Relaxed structures: Fm-3m KF(100) on Pm-3m Sr3BiN(100)

4 cells of KF(100) on 2 of Sr3BiN(100), with [001] along [001]; the film is strained by −1.3% and −1.3% in the plane and +0.7% along its normal. The learned potential PET-MAD placed the film on the substrate, for up to three pairs of terminations. DFT then relaxed up to 6 Å on each side of the interface, with the rest of the substrate held and the rest of the film rigid, and the same atoms of each slab alone.

The interface (10 Bi, 28 F, 28 K, 10 N and 30 Sr atoms), relaxed in r2SCAN+rVV10:
106
Lattice="0 5.2091 0 -10.4183 0 0 0 0 60.48" pbc="T T F"
Sr -3.163 0.001 7.892
N -2.515 2.593 7.981
Sr -0.294 2.605 8.011
Bi -10.411 5.207 10.337
Sr -2.956 2.603 10.418
Sr -7.599 2.603 10.502
Bi -5.247 5.207 10.663
Sr -0.031 2.604 12.923
Sr -7.842 0 13.03
Sr -2.582 0 13.021
N -7.813 2.603 12.957
N -2.599 2.602 13.092
Sr -5.191 2.604 13.152
Bi -5.209 0 15.64
Bi 0 0 15.64
Sr -7.814 2.605 15.64
Sr -2.605 2.605 15.64
Sr -7.814 0 18.245
Sr -2.605 0 18.245
N -7.814 2.605 18.245
Sr -5.209 2.605 18.245
N -2.605 2.605 18.245
Sr 0 2.605 18.245
Bi -5.209 0 20.85
Bi 0 0 20.85
Sr -7.814 2.605 20.85
Sr -2.605 2.605 20.85
Sr -7.814 0 23.454
Sr -2.605 0 23.454
N -7.814 2.605 23.454
Sr -5.209 2.605 23.454
N -2.605 2.605 23.454
Sr 0 2.605 23.454
Bi -5.209 0 26.059
Bi 0 0 26.059
Sr -7.814 2.605 26.059
Sr -2.605 2.605 26.059
Sr -10.406 2.605 28.567
N -7.809 2.605 28.637
Sr -7.808 0 28.686
Sr -2.623 0 28.669
N -2.604 2.605 28.739
Sr -5.247 2.605 28.797
Bi -0.058 0 31.089
Sr -2.411 2.605 31.189
Sr -8.152 2.605 31.293
Bi -5.172 0 31.389
N -7.655 2.605 33.716
Sr -5.415 2.605 33.703
Sr -8.211 0 33.765
F -5.285 2.605 36.229
F -8.123 0 36.283
K -8.116 2.605 36.418
K -0.352 0 36.527
K -5.449 0 36.557
K -2.734 2.605 36.556
F -2.914 0 36.692
F -0.244 2.605 36.742
K -8.093 5.206 39.15
F -8.006 2.601 39.185
K -5.437 2.602 39.177
F -2.862 2.602 39.211
F -5.491 5.206 39.154
F -0.242 5.207 39.2
K -0.224 2.602 39.261
K -2.844 5.207 39.251
K -8.057 2.6 41.855
F -5.453 2.6 41.855
K -2.848 2.6 41.855
F -0.243 2.6 41.855
F -8.057 5.204 41.855
K -5.453 5.204 41.855
F -2.848 5.204 41.855
K -0.243 5.204 41.855
F -8.057 2.6 44.512
K -5.453 2.6 44.512
F -2.848 2.6 44.512
K -0.243 2.6 44.512
K -8.057 5.204 44.512
F -5.453 5.204 44.512
K -2.848 5.204 44.512
F -0.243 5.204 44.512
K -8.057 2.6 47.169
F -5.453 2.6 47.169
K -2.848 2.6 47.169
F -0.243 2.6 47.169
F -8.057 5.204 47.169
K -5.453 5.204 47.169
F -2.848 5.204 47.169
K -0.243 5.204 47.169
K -8.048 0.002 49.826
F -5.449 0 49.836
K -2.839 0.002 49.826
F -0.24 0 49.836
F -8.054 2.605 49.836
K -5.444 2.607 49.826
F -2.845 2.605 49.836
K -0.235 2.607 49.826
K -8.058 2.599 52.486
F -5.454 2.599 52.463
K -2.849 2.599 52.486
F -0.245 2.599 52.463
F -8.059 5.203 52.463
K -5.453 5.204 52.486
F -2.85 5.203 52.463
K -0.244 5.204 52.486

The strained slab of Fm-3m KF(100) alone (28 F and 28 K atoms), relaxed in r2SCAN+rVV10:
56
Lattice="0 5.2091 0 -10.4183 0 0 0 0 30.24" pbc="T T F"
K -8.05 2.593 7.142
K -2.842 2.596 7.146
K -5.444 5.2 7.143
K -0.236 5.195 7.145
F -5.446 2.597 7.167
F -0.235 2.592 7.171
F -8.051 5.197 7.164
F -2.84 5.201 7.169
F -8.048 2.595 9.802
K -5.442 2.595 9.814
F -2.839 2.598 9.803
K -0.229 2.591 9.814
K -8.047 5.197 9.808
F -5.445 5.2 9.802
K -2.836 5.201 9.811
F -0.233 5.198 9.805
K -8.05 2.593 12.466
F -5.445 2.593 12.466
K -2.841 2.593 12.466
F -0.236 2.593 12.466
F -8.05 5.197 12.466
K -5.445 5.197 12.466
F -2.841 5.197 12.466
K -0.236 5.197 12.466
F -8.05 2.593 15.123
K -5.445 2.593 15.123
F -2.841 2.593 15.123
K -0.236 2.593 15.123
K -8.05 5.197 15.123
F -5.445 5.197 15.123
K -2.841 5.197 15.123
F -0.236 5.197 15.123
K -8.05 2.593 17.78
F -5.445 2.593 17.78
K -2.841 2.593 17.78
F -0.236 2.593 17.78
F -8.05 5.197 17.78
K -5.445 5.197 17.78
F -2.841 5.197 17.78
K -0.236 5.197 17.78
F -8.046 2.598 20.447
K -5.436 2.6 20.437
F -2.837 2.598 20.447
K -0.227 2.6 20.437
K -8.041 5.205 20.437
F -5.441 5.203 20.447
K -2.832 5.205 20.437
F -0.232 5.203 20.447
K -8.05 2.593 23.098
F -5.447 2.592 23.074
K -2.841 2.593 23.098
F -0.238 2.592 23.074
F -8.051 5.196 23.074
K -5.446 5.197 23.098
F -2.842 5.196 23.074
K -0.237 5.197 23.098
